Relaxed structures: In0.125Ga0.875As0.6875P0.3125/Al0.75Ga0.25As0.625P0.375 on GaAs(001)

Each layer is strained to the substrate's lattice, and an alloy is one quasirandom cell.

A superlattice of the two layers (Al19As35Ga26In3P13), relaxed in r2SCAN:
96
Lattice="7.9917 0 0 0 7.9917 0 0 0 33.4322" pbc="T T T"
Ga 4 4.025 0.731
Ga 7.986 4.003 0.736
Ga 4.006 7.966 0.714
In 7.977 7.984 0.707
As 1.995 4.001 2.143
As 5.906 0.003 2.234
As 5.996 3.996 2.163
As 2.083 7.987 2.19
Ga 1.976 2 3.559
Ga 6.014 2.015 3.618
Ga 2.009 5.993 3.569
Ga 5.982 5.98 3.595
P 0.031 1.991 4.924
As 3.963 2.004 4.97
As 0.011 6.004 4.973
As 3.984 5.994 4.997
Ga 0.02 0.066 6.338
Ga 0.066 3.934 6.301
Ga 3.974 0.016 6.394
Ga 3.928 3.988 6.358
P 6.008 0.092 7.642
As 5.996 3.908 7.622
P 1.995 3.991 7.71
P 1.982 7.99 7.728
Ga 2.008 2.004 9.032
Ga 5.98 1.967 9.058
Ga 1.969 5.978 9.061
In 6.023 6.023 9.101
As 0.006 2.071 10.411
As 3.986 1.985 10.489
P 0.112 5.902 10.493
As 3.893 6.003 10.584
Ga 0.028 4.012 11.882
Ga 3.98 3.965 11.938
In 0.034 7.963 11.913
Ga 3.961 0.029 11.967
As 6.016 3.99 13.307
As 5.921 0.003 13.406
As 1.984 3.966 13.355
As 2.071 0.02 13.477
Ga 1.958 2.024 14.843
Ga 6.037 2.019 14.784
Ga 2.016 5.959 14.775
Ga 5.979 5.967 14.751
As 4.012 2.027 16.183
P 7.979 2.007 16.181
As 4.005 5.962 16.19
As 7.985 5.983 16.155
Al 4.003 0.005 17.546
Al 7.987 0.033 17.519
Al 7.985 3.962 17.548
Al 4.003 3.988 17.611
As 1.995 7.99 18.935
As 5.999 7.987 18.946
As 1.986 3.997 18.98
As 6.006 4.001 18.993
Al 1.994 1.981 20.356
Ga 5.995 1.983 20.37
Al 2.026 6.01 20.38
Al 5.965 6.011 20.391
P 3.994 6.015 21.729
As 0.005 1.975 21.773
As 3.991 1.981 21.76
As 0.001 6.018 21.764
Al 0.002 3.999 23.128
Ga 3.997 4.052 23.081
Ga 3.998 7.939 23.148
Al 0 7.988 23.205
As 2.012 4.012 24.51
As 5.982 4.015 24.505
P 2.013 7.976 24.495
P 5.98 7.973 24.494
Al 2.047 1.946 25.831
Ga 5.943 1.946 25.83
Al 2.001 6.047 25.878
Al 5.989 6.047 25.882
As 0.001 1.981 27.202
P 3.993 1.971 27.186
P -0.001 6.019 27.195
P 3.995 6.024 27.185
Al 3.994 3.999 28.449
Al 3.995 0.001 28.53
Al 7.991 4.052 28.538
Al 7.991 7.944 28.586
As 2.038 4.018 29.899
As 5.952 4.025 29.892
As 2.018 7.976 29.971
As 5.972 7.975 29.966
Al 2.018 2.027 31.31
Ga 5.969 2.031 31.306
Al 2.079 5.97 31.377
Al 5.911 5.971 31.372
As 7.986 5.887 32.648
As 7.989 2.101 32.66
As 3.996 2.008 32.755
P 4 5.987 32.794
